Relaxed structures: Ag(001) on In2O3(11−20) (corundum structure)

The metal film is strained to fit the substrate, and the learned potential PET-MAD placed it. DFT then relaxed the substrate's upper half and the film's two nearest planes, with the rest of the film rigid.

The interface (44 Ag, 24 In and 36 O atoms), relaxed in r2SCAN+rVV10:
104
Lattice="-7.5783 5.7646 0 -8.3727 -5.7646 0 0 0 26.642" pbc="T T F"
O -11.032 -0.058 5.5
O -3.057 -0.058 5.5
O -5.086 -3.127 5.596
O -4.689 2.638 5.596
O -7.729 -1.881 5.654
O -7.332 3.884 5.654
In -12.759 -1.184 6.22
In -4.784 -1.184 6.22
In -7.089 -3.662 6.447
In -9.262 -0.846 6.415
In -1.286 -0.846 6.415
In -6.691 2.103 6.447
In -10.938 1.767 6.477
In -2.963 1.767 6.477
O -9.149 -4.437 6.888
O -8.752 1.328 6.888
O -11.034 -2.055 7.247
O -3.059 -2.055 7.247
O -13.828 0.238 7.271
O -5.853 0.238 7.271
O -6.17 -2.822 8.182
O -5.773 2.942 8.182
O -11.086 0.86 8.458
O -3.111 0.86 8.458
O -8.871 -0.872 8.562
O -8.473 4.892 8.562
In -9.425 -4.527 9.194
In -10.911 -1.238 9.194
In -6.923 -1.238 9.194
In -2.935 -1.238 9.194
In -13.016 1.238 9.194
In -9.028 1.238 9.194
In -5.04 1.238 9.194
In -6.526 4.527 9.194
O -7.079 0.903 9.849
O -7.471 -4.882 9.862
O -12.842 -0.908 9.953
O -4.867 -0.89 9.954
O -10.086 -2.903 10.195
O -9.707 2.861 10.213
O -10.05 -0.17 11.06
O -2.099 -0.137 11.074
O -12.805 1.896 11.215
O -4.885 1.889 11.237
O -7.23 -1.378 11.403
O -6.8 4.368 11.452
In -5.117 -1.877 11.85
In -9.234 -2.055 11.913
In -13 -1.888 11.862
In -8.868 3.78 11.918
In -14.646 0.762 11.954
In -6.793 0.804 11.951
In -3.245 1.017 12.405
In -11.053 1.107 12.374
O -11.188 -2.628 12.757
O -8.283 1.915 12.813
O -10.863 3.25 12.758
O -8.353 -3.739 12.9
O -12.957 -0.094 12.958
O -5.183 -0.119 13.016
Ag -9.356 0.455 14.777
Ag -7.377 -3.214 14.906
Ag -10.302 -2.145 14.9
Ag -3.54 -1.673 14.925
Ag -8.215 3.029 14.893
Ag -7.599 5.705 14.899
Ag -13.156 -1.124 15.013
Ag -6.487 -0.6 14.952
Ag -12.133 1.491 15.034
Ag -5.464 1.985 14.975
Ag -2.696 0.947 15.083
Ag -5.534 -2.44 16.94
Ag -8.372 -1.371 16.888
Ag -10.215 2.268 16.949
Ag -9.237 -3.98 16.994
Ag -1.734 -0.904 16.977
Ag -11.139 -0.344 16.959
Ag -4.591 0.144 16.994
Ag -14.05 0.726 16.976
Ag -7.437 1.212 16.956
Ag -3.709 2.821 16.999
Ag -6.542 3.843 16.975
Ag -7.377 -3.223 18.996
Ag -10.205 -2.174 18.996
Ag -3.643 -1.65 18.996
Ag -13.033 -1.126 18.996
Ag -6.471 -0.602 18.996
Ag -9.299 0.446 18.996
Ag -2.738 0.97 18.996
Ag -12.127 1.494 18.996
Ag -5.566 2.018 18.996
Ag -8.394 3.066 18.996
Ag -7.488 5.686 18.996
Ag -9.244 -4.009 21.034
Ag -5.51 -2.436 21.034
Ag -8.338 -1.388 21.034
Ag -1.776 -0.864 21.034
Ag -11.166 -0.34 21.034
Ag -4.604 0.184 21.034
Ag -13.994 0.708 21.034
Ag -7.432 1.232 21.034
Ag -10.26 2.28 21.034
Ag -3.699 2.804 21.034
Ag -6.527 3.852 21.034

The substrate's slab alone (24 In and 36 O atoms), relaxed in r2SCAN+rVV10:
60
Lattice="-7.5783 5.7646 0 -8.3727 -5.7646 0 0 0 26.642" pbc="T T F"
O -11.032 -0.058 5.5
O -3.057 -0.058 5.5
O -5.086 -3.127 5.596
O -4.689 2.638 5.596
O -7.729 -1.881 5.654
O -7.332 3.884 5.654
In -12.759 -1.184 6.22
In -4.784 -1.184 6.22
In -7.089 -3.662 6.447
In -9.262 -0.846 6.415
In -1.286 -0.846 6.415
In -6.691 2.103 6.447
In -10.938 1.767 6.477
In -2.963 1.767 6.477
O -9.149 -4.437 6.888
O -8.752 1.328 6.888
O -11.034 -2.055 7.247
O -3.059 -2.055 7.247
O -13.828 0.238 7.271
O -5.853 0.238 7.271
O -6.17 -2.822 8.182
O -5.773 2.942 8.182
O -11.086 0.86 8.458
O -3.111 0.86 8.458
O -8.871 -0.872 8.562
O -8.473 4.892 8.562
In -9.425 -4.527 9.194
In -10.911 -1.238 9.194
In -6.923 -1.238 9.194
In -2.935 -1.238 9.194
In -13.016 1.238 9.194
In -9.028 1.238 9.194
In -5.04 1.238 9.194
In -6.526 4.527 9.194
O -7.477 -4.893 9.828
O -7.08 0.871 9.828
O -12.841 -0.859 9.93
O -4.865 -0.859 9.93
O -10.178 -2.943 10.206
O -9.781 2.821 10.206
O -10.097 -0.243 11.12
O -2.122 -0.243 11.12
O -12.891 2.052 11.144
O -4.915 2.052 11.144
O -7.198 -1.331 11.499
O -6.8 4.433 11.499
In -9.254 -2.108 11.939
In -12.983 -1.768 11.91
In -5.008 -1.768 11.91
In -8.857 3.656 11.939
In -14.662 0.841 11.974
In -6.687 0.841 11.974
In -11.163 1.181 12.169
In -3.188 1.181 12.169
O -8.618 -3.889 12.737
O -8.22 1.876 12.737
O -11.258 -2.64 12.794
O -10.861 3.124 12.794
O -12.892 0.055 12.889
O -4.916 0.055 12.889

The strained film alone (44 Ag atoms), relaxed in r2SCAN+rVV10:
44
Lattice="-7.5783 5.7646 0 -8.3727 -5.7646 0 0 0 26.642" pbc="T T F"
Ag -7.823 -3.121 14.991
Ag -10.651 -2.073 14.991
Ag -4.089 -1.549 14.991
Ag -13.479 -1.025 14.991
Ag -6.917 -0.501 14.991
Ag -0.356 0.023 14.991
Ag -9.745 0.547 14.991
Ag -3.183 1.071 14.991
Ag -12.573 1.595 14.991
Ag -6.011 2.119 14.991
Ag -8.839 3.167 14.991
Ag -9.689 -3.907 16.989
Ag -5.955 -2.335 16.989
Ag -8.783 -1.287 16.989
Ag -2.222 -0.763 16.989
Ag -11.611 -0.239 16.989
Ag -5.05 0.285 16.989
Ag -14.439 0.81 16.989
Ag -7.878 1.334 16.989
Ag -10.706 2.382 16.989
Ag -4.144 2.906 16.989
Ag -6.972 3.954 16.989
Ag -7.82 -3.119 19.012
Ag -10.648 -2.071 19.012
Ag -4.087 -1.547 19.012
Ag -13.476 -1.023 19.012
Ag -6.915 -0.499 19.012
Ag -0.353 0.025 19.012
Ag -9.743 0.55 19.012
Ag -3.181 1.074 19.012
Ag -12.571 1.598 19.012
Ag -6.009 2.122 19.012
Ag -8.837 3.17 19.012
Ag -9.687 -3.905 21.05
Ag -5.954 -2.333 21.05
Ag -8.782 -1.285 21.05
Ag -2.22 -0.761 21.05
Ag -11.61 -0.236 21.05
Ag -5.048 0.288 21.05
Ag -14.437 0.812 21.05
Ag -7.876 1.336 21.05
Ag -10.704 2.384 21.05
Ag -4.142 2.908 21.05
Ag -6.97 3.956 21.05
